Relaxed structures from a DFT study of HfBr4 adsorbed on W(110), with half a layer of O in threefold hollows (2×1)

They can include metastable forms and reference structures, such as a clean host or a free molecule. Learned potentials proposed many of the starting structures, and made any amorphous part.

A slab (Br4HfO8W64), relaxed in r2SCAN+rVV10 with the first 32 atoms held:
77
Lattice="10.9511 0 0 -3.6504 10.3248 0 0 0 29" pbc="T T F"
W 0.913 1.291 5
W 3.65 1.291 5
W 6.388 1.291 5
W 9.126 1.291 5
W 0 3.872 5
W 2.738 3.872 5
W 5.476 3.872 5
W 8.213 3.872 5
W -0.913 6.453 5
W 1.825 6.453 5
W 4.563 6.453 5
W 7.301 6.453 5
W -1.825 9.034 5
W 0.913 9.034 5
W 3.65 9.034 5
W 6.388 9.034 5
W 0 0 7.235
W 2.738 0 7.235
W 5.476 0 7.235
W 8.213 0 7.235
W -0.913 2.581 7.235
W 1.825 2.581 7.235
W 4.563 2.581 7.235
W 7.301 2.581 7.235
W -1.825 5.162 7.235
W 0.913 5.162 7.235
W 3.65 5.162 7.235
W 6.388 5.162 7.235
W -2.738 7.744 7.235
W 0 7.744 7.235
W 2.738 7.744 7.235
W 5.476 7.744 7.235
W 9.106 1.296 9.445
W 6.373 9.05 9.442
W 0.904 1.296 9.491
W 3.638 1.303 9.473
W 6.365 1.309 9.506
W -0.015 3.883 9.501
W 2.735 3.873 9.473
W 5.459 3.889 9.518
W 8.203 3.881 9.459
W -0.909 6.459 9.501
W 1.817 6.46 9.46
W 4.567 6.465 9.493
W 7.301 6.466 9.454
W -1.83 9.043 9.496
W 0.898 9.049 9.451
W 3.637 9.045 9.495
W 9.908 2.645 11.649
W 2.645 7.834 11.649
W 8.121 7.846 11.643
W 5.376 0.069 11.662
W 10.846 0.063 11.655
W 1.788 2.526 11.703
W 7.318 2.537 11.694
W 0.918 5.131 11.703
W 3.528 5.212 11.704
W 6.436 5.175 11.659
W 9.031 5.215 11.744
W 0.022 7.713 11.698
W 5.48 7.732 11.678
W -0.899 10.283 11.699
W 4.58 10.297 11.705
W 4.39 2.63 11.793
O 1.313 0.87 12.844
O 6.818 0.883 12.85
O 0.391 3.449 12.848
O -1.384 8.641 12.844
O 4.097 8.66 12.841
O -0.417 6.095 12.867
O 6.093 3.472 12.991
O 5.13 6.121 12.967
Br 7.863 5.545 14.211
Br 2.513 5.6 14.24
Hf 5.037 4.587 14.315
Br 3.832 2.234 14.456
Br 5.262 4.956 16.771

A slab (Br4HfO8W64), relaxed in r2SCAN+rVV10 with the first 32 atoms held:
77
Lattice="10.9511 0 0 -3.6504 10.3248 0 0 0 29" pbc="T T F"
W 0.913 1.291 5
W 3.65 1.291 5
W 6.388 1.291 5
W 9.126 1.291 5
W 0 3.872 5
W 2.738 3.872 5
W 5.476 3.872 5
W 8.213 3.872 5
W -0.913 6.453 5
W 1.825 6.453 5
W 4.563 6.453 5
W 7.301 6.453 5
W -1.825 9.034 5
W 0.913 9.034 5
W 3.65 9.034 5
W 6.388 9.034 5
W 0 0 7.235
W 2.738 0 7.235
W 5.476 0 7.235
W 8.213 0 7.235
W -0.913 2.581 7.235
W 1.825 2.581 7.235
W 4.563 2.581 7.235
W 7.301 2.581 7.235
W -1.825 5.162 7.235
W 0.913 5.162 7.235
W 3.65 5.162 7.235
W 6.388 5.162 7.235
W -2.738 7.744 7.235
W 0 7.744 7.235
W 2.738 7.744 7.235
W 5.476 7.744 7.235
W 1.81 6.469 9.442
W 0.893 9.04 9.445
W 0.896 1.308 9.518
W 3.64 1.3 9.459
W 6.374 1.302 9.501
W 9.123 1.292 9.474
W 0.004 3.884 9.493
W 2.737 3.885 9.455
W 5.478 3.878 9.501
W 8.205 3.879 9.46
W -0.926 6.464 9.495
W 4.558 6.462 9.496
W 7.286 6.468 9.451
W 3.642 9.04 9.492
W 6.375 9.047 9.474
W -1.848 9.053 9.506
W 5.345 0.065 11.649
W 3.558 5.266 11.644
W 9.034 5.253 11.65
W 1.873 2.595 11.659
W 4.468 2.634 11.745
W 7.306 2.55 11.704
W 9.917 2.631 11.705
W 6.41 5.133 11.698
W 0.917 5.151 11.678
W 0.017 7.716 11.705
W 5.489 7.702 11.699
W 2.632 7.807 11.655
W 8.114 7.813 11.663
W -0.897 10.281 11.694
W 4.525 10.27 11.703
W 10.778 0.049 11.794
O 6.779 0.868 12.848
O -0.465 6.08 12.842
O 5.005 6.061 12.844
O 4.05 8.614 12.844
O 5.972 3.515 12.867
O -1.396 8.627 12.85
O 1.53 0.891 12.994
O 0.568 3.541 12.967
Br 3.302 2.967 14.208
Br 8.902 3.023 14.24
Hf 0.474 2.007 14.315
Br 6.565 9.982 14.455
Br 0.7 2.372 16.772

A slab (Br4HfO8W64), relaxed in r2SCAN+rVV10 with the first 32 atoms held:
77
Lattice="10.9511 0 0 -3.6504 10.3248 0 0 0 29" pbc="T T F"
W 0.913 1.291 5
W 3.65 1.291 5
W 6.388 1.291 5
W 9.126 1.291 5
W 0 3.872 5
W 2.738 3.872 5
W 5.476 3.872 5
W 8.213 3.872 5
W -0.913 6.453 5
W 1.825 6.453 5
W 4.563 6.453 5
W 7.301 6.453 5
W -1.825 9.034 5
W 0.913 9.034 5
W 3.65 9.034 5
W 6.388 9.034 5
W 0 0 7.235
W 2.738 0 7.235
W 5.476 0 7.235
W 8.213 0 7.235
W -0.913 2.581 7.235
W 1.825 2.581 7.235
W 4.563 2.581 7.235
W 7.301 2.581 7.235
W -1.825 5.162 7.235
W 0.913 5.162 7.235
W 3.65 5.162 7.235
W 6.388 5.162 7.235
W -2.738 7.744 7.235
W 0 7.744 7.235
W 2.738 7.744 7.235
W 5.476 7.744 7.235
W 3.635 1.307 9.443
W 2.718 3.877 9.445
W 0.899 1.302 9.495
W 6.383 1.3 9.497
W 9.112 1.305 9.451
W -0.023 3.89 9.506
W 5.467 3.878 9.492
W 8.201 3.885 9.474
W -0.929 6.471 9.519
W 1.815 6.463 9.459
W 4.549 6.465 9.501
W 7.298 6.455 9.474
W -1.821 9.046 9.493
W 0.913 9.048 9.455
W 3.653 9.041 9.501
W 6.38 9.041 9.46
W 5.383 0.103 11.646
W 10.859 0.092 11.649
W 3.52 5.229 11.649
W 7.314 2.539 11.699
W 1.843 2.554 11.706
W 4.458 2.644 11.655
W 9.939 2.651 11.663
W 0.929 5.12 11.695
W 6.351 5.108 11.703
W 5.482 7.713 11.703
W 0.048 7.757 11.66
W 2.644 7.797 11.745
W 8.092 7.792 11.706
W -0.909 10.314 11.678
W 4.586 10.295 11.698
W 8.954 5.21 11.794
O 1.359 0.918 12.842
O 6.831 0.899 12.845
O 5.876 3.452 12.844
O 4.955 6.031 12.848
O 0.429 3.465 12.851
O 4.148 8.677 12.868
O -0.292 6.056 12.995
O -1.258 8.704 12.967
Br 1.48 8.137 14.204
Br 7.078 8.182 14.242
Hf -1.35 7.17 14.316
Br 8.395 4.819 14.457
Br -1.116 7.54 16.77

A slab (Br4HfO8W64), relaxed in rev-vdW-DF2 with the first 32 atoms held:
77
Lattice="10.9873 0 0 -3.6624 10.3589 0 0 0 29.0957" pbc="T T F"
W 0.916 1.295 5.017
W 3.662 1.295 5.017
W 6.409 1.295 5.017
W 9.156 1.295 5.017
W 0 3.885 5.017
W 2.747 3.885 5.017
W 5.494 3.885 5.017
W 8.24 3.885 5.017
W -0.916 6.474 5.017
W 1.831 6.474 5.017
W 4.578 6.474 5.017
W 7.325 6.474 5.017
W -1.831 9.064 5.017
W 0.916 9.064 5.017
W 3.662 9.064 5.017
W 6.409 9.064 5.017
W 0 0 7.259
W 2.747 0 7.259
W 5.494 0 7.259
W 8.24 0 7.259
W -0.916 2.59 7.259
W 1.831 2.59 7.259
W 4.578 2.59 7.259
W 7.325 2.59 7.259
W -1.831 5.179 7.259
W 0.916 5.179 7.259
W 3.662 5.179 7.259
W 6.409 5.179 7.259
W -2.747 7.77 7.259
W 0 7.77 7.259
W 2.747 7.77 7.259
W 5.494 7.77 7.259
W 0.907 1.3 9.521
W 3.65 1.309 9.504
W 6.385 1.312 9.534
W 9.135 1.302 9.475
W -0.015 3.897 9.531
W 2.744 3.887 9.503
W 5.475 3.9 9.547
W 8.229 3.896 9.487
W -0.913 6.48 9.531
W 1.823 6.483 9.489
W 4.58 6.485 9.522
W 7.324 6.49 9.483
W -1.836 9.073 9.526
W 0.9 9.079 9.48
W 3.649 9.075 9.525
W 6.394 9.082 9.471
W 5.39 0.073 11.7
W 10.879 0.072 11.693
W 1.79 2.538 11.736
W 7.335 2.55 11.727
W 9.937 2.662 11.69
W 0.915 5.148 11.733
W 3.54 5.229 11.747
W 6.445 5.191 11.686
W 0.019 7.742 11.731
W 5.494 7.761 11.71
W 2.652 7.866 11.685
W 8.146 7.88 11.682
W -0.906 10.321 11.735
W 4.592 10.337 11.738
W 4.401 2.643 11.834
W 9.053 5.237 11.781
O 1.32 0.877 12.892
O 6.843 0.89 12.896
O 0.396 3.466 12.894
O -0.415 6.116 12.91
O -1.385 8.672 12.891
O 4.115 8.694 12.886
O 6.117 3.491 13.035
O 5.154 6.154 13.011
Br 2.54 5.616 14.299
Br 7.901 5.561 14.264
Hf 5.073 4.618 14.375
Br 3.858 2.254 14.502
Br 5.298 4.977 16.841

A slab (Br4HfO8W64), relaxed in vdW-DF2 with the first 32 atoms held:
77
Lattice="11.2424 0 0 -3.7475 10.5994 0 0 0 29.7714" pbc="T T F"
W 0.937 1.325 5.133
W 3.747 1.325 5.133
W 6.558 1.325 5.133
W 9.369 1.325 5.133
W 0 3.975 5.133
W 2.811 3.975 5.133
W 5.622 3.975 5.133
W 8.431 3.975 5.133
W -0.937 6.625 5.133
W 1.873 6.625 5.133
W 4.684 6.625 5.133
W 7.495 6.625 5.133
W -1.874 9.274 5.133
W 0.937 9.274 5.133
W 3.747 9.274 5.133
W 6.558 9.274 5.133
W 0 0 7.428
W 2.811 0 7.428
W 5.622 0 7.428
W 8.431 0 7.428
W -0.937 2.65 7.428
W 1.873 2.65 7.428
W 4.684 2.65 7.428
W 7.495 2.65 7.428
W -1.874 5.299 7.428
W 0.937 5.299 7.428
W 3.747 5.299 7.428
W 6.558 5.299 7.428
W -2.811 7.95 7.428
W 0 7.95 7.428
W 2.811 7.95 7.428
W 5.622 7.95 7.428
W 0.929 1.332 9.746
W 3.734 1.342 9.728
W 9.347 1.333 9.7
W 2.808 3.982 9.727
W 8.422 3.986 9.705
W 1.867 6.635 9.709
W 7.498 6.643 9.697
W -1.876 9.287 9.749
W 0.922 9.292 9.703
W 6.538 9.292 9.697
W 6.536 1.344 9.762
W -0.016 3.991 9.754
W 5.601 3.989 9.773
W -0.934 6.632 9.755
W 4.685 6.636 9.755
W 3.736 9.287 9.752
W 6.609 5.301 11.93
W 8.329 8.064 11.949
W 5.505 0.073 11.975
W 11.122 0.069 11.972
W 1.846 2.586 12.011
W 7.517 2.608 12.008
W 10.149 2.723 11.961
W 0.94 5.252 11.994
W 3.584 5.358 12.024
W 0.042 7.911 12.009
W 5.644 7.924 11.999
W 2.715 8.045 11.959
W -0.908 10.553 12.015
W 4.716 10.567 12.023
W 4.487 2.694 12.101
W 9.238 5.359 12.062
O 1.352 0.89 13.172
O 7.003 0.91 13.174
O 0.413 3.542 13.165
O -0.42 6.249 13.185
O -1.419 8.859 13.165
O 4.215 8.88 13.174
O 6.223 3.621 13.286
O 5.317 6.227 13.322
Hf 5.296 4.739 14.827
Br 8.132 5.559 14.79
Br 2.738 5.722 14.837
Br 4.137 2.285 14.977
Br 5.555 5.057 17.337
